Relaxed point defects in FeGa3 (P42/mnm)

Each is one defect in a periodic cell, named by the atoms that it adds and removes. Nearby atoms may have rearranged, and its site needn't be the most stable one. Unless it was free, the lattice is the bulk crystal's, which may come from another functional.

One Ga vacancy (Fe36Ga107, charge -3), relaxed in r2SCAN:
143
Lattice="6.1845 -12.369 0 12.369 0 -6.4964 0 6.1845 12.9927" pbc="T T T"
Ga 17.697 -11.228 -5.088
Ga 13.334 -7.137 -4.966
Ga 16.477 -8.348 -4.887
Ga 14.503 -10.218 -4.792
Ga 14.481 -4.039 -4.763
Ga 10.241 -2.128 -4.787
Fe 16.439 -10.233 -3.28
Fe 14.487 -8.297 -3.255
Ga 15.492 -6.194 -3.287
Fe 8.309 -2.111 -3.255
Ga 9.332 0.004 -3.309
Ga 12.368 -9.276 -3.246
Ga 9.218 -6.186 -3.187
Fe 10.241 -4.071 -3.241
Ga 12.364 -3.096 -3.246
Ga 16.444 -8.313 -1.751
Ga 14.513 -10.238 -1.734
Ga 10.232 -8.333 -1.704
Ga 8.308 -4.054 -1.711
Ga 14.504 -4.061 -1.703
Ga 10.23 -2.137 -1.715
Ga 8.259 -10.204 -1.608
Ga 11.41 0.966 -1.566
Ga 11.401 -11.415 -1.529
Ga 13.334 -7.142 -1.537
Ga 11.4 -5.233 -1.526
Ga 7.158 -0.952 -1.546
Ga 13.325 -0.963 -1.534
Ga 7.038 -7.325 -1.407
Fe 7.227 -11.542 -0.001
Ga 12.376 -9.275 -0.006
Fe 11.396 -7.159 0.006
Fe 5.14 -7.009 0.003
Ga 9.254 -6.211 0
Ga 15.464 -6.183 0.002
Ga 3.069 -6.097 0.002
Fe 7.17 -5.206 -0.002
Fe 13.342 -5.216 0.009
Ga 6.22 -3.092 -0.005
Ga 12.373 -3.094 0.004
Fe 5.239 -0.99 0.001
Fe 11.392 -0.974 -0.002
Ga 3.112 -0.086 0.001
Ga 9.284 0.012 -0.021
Fe 7.164 0.973 -0.008
Fe 13.336 0.967 -0.016
Ga 7.04 -7.317 1.415
Ga 13.335 -7.139 1.541
Ga 11.404 -5.233 1.537
Ga 7.16 -0.959 1.532
Ga 13.333 -0.96 1.537
Ga 5.22 0.957 1.523
Ga 11.411 0.96 1.524
Ga 8.256 -10.205 1.614
Ga 5.243 -5.196 1.552
Ga 0.937 -0.982 1.555
Ga 10.228 -8.335 1.704
Ga 16.418 -8.316 1.704
Ga 8.305 -4.061 1.716
Ga 14.51 -4.055 1.731
Ga 4.066 -2.144 1.73
Ga 10.229 -2.14 1.707
Ga 8.314 2.133 1.713
Ga 6.183 -9.273 3.151
Fe 8.298 -8.317 3.223
Fe 14.492 -8.301 3.248
Ga 9.225 -6.187 3.196
Fe 10.244 -4.067 3.248
Ga 3.063 0.01 3.207
Ga 9.274 0.001 3.249
Fe 4.068 2.113 3.239
Fe 10.246 2.118 3.239
Ga 6.184 3.092 3.245
Ga 12.365 3.099 3.242
Ga 15.512 -6.182 3.298
Fe 4.063 -4.053 3.27
Fe 16.439 -4.051 3.273
Ga 6.187 -3.096 3.252
Ga 12.368 -3.091 3.252
Fe 2.12 -2.13 3.27
Fe 8.306 -2.117 3.257
Fe 14.484 -2.113 3.258
Ga 2.113 2.13 4.748
Ga 10.228 -8.314 4.764
Ga 8.319 -4.053 4.791
Ga 14.507 -4.034 4.792
Ga 4.055 -2.122 4.792
Ga 10.24 -2.132 4.782
Ga 8.323 2.143 4.79
Ga 10.244 4.062 4.781
Ga 7.14 -7.146 4.936
Ga 13.334 -7.136 4.961
Ga 5.222 -5.215 4.973
Ga 11.399 -5.228 4.957
Ga 7.144 -0.961 4.974
Ga 13.335 -0.956 4.975
Ga 5.222 0.958 4.957
Ga 11.397 0.959 4.962
Ga 6.185 -9.278 6.47
Fe 5.213 -7.155 6.491
Fe 11.395 -7.152 6.487
Ga 9.274 -6.184 6.496
Ga 15.482 -6.154 6.496
Fe 7.155 -5.212 6.501
Fe 13.34 -5.208 6.49
Ga 6.183 -3.09 6.522
Ga 12.36 -3.092 6.503
Fe 5.216 -0.967 6.512
Fe 11.388 -0.971 6.504
Ga 3.09 -0.003 6.496
Ga 9.269 -0.009 6.515
Fe 7.16 0.975 6.498
Fe 13.312 0.991 6.496
Ga 6.177 3.094 6.493
Ga 12.331 3.094 6.501
Fe 11.38 5.209 6.498
Ga 7.146 -7.149 8.02
Ga 11.405 -5.224 8.034
Ga 5.222 0.964 8.028
Ga 11.39 0.953 8.042
Ga 7.151 5.236 8.023
Ga 5.229 -5.22 8.055
Ga 7.139 -0.963 8.065
Ga 8.294 -4.052 8.245
Ga 4.07 -2.129 8.245
Ga 10.225 -2.128 8.232
Ga 2.129 2.124 8.197
Ga 8.322 2.139 8.21
Ga 4.047 4.062 8.199
Fe 4.061 2.132 9.721
Ga 6.187 3.096 9.739
Fe 2.119 4.055 9.722
Ga 9.243 -6.172 9.784
Fe 10.25 -4.07 9.752
Ga 6.184 -3.093 9.841
Fe 8.298 -2.134 9.777
Ga 3.115 -0.008 9.787
Ga 2.111 2.146 11.261
Ga 4.07 4.04 11.261
Ga 4.111 -2.162 11.379
Ga 5.241 0.984 11.438
Ga 0.941 5.2 11.442
Ga 5.327 -5.047 11.579
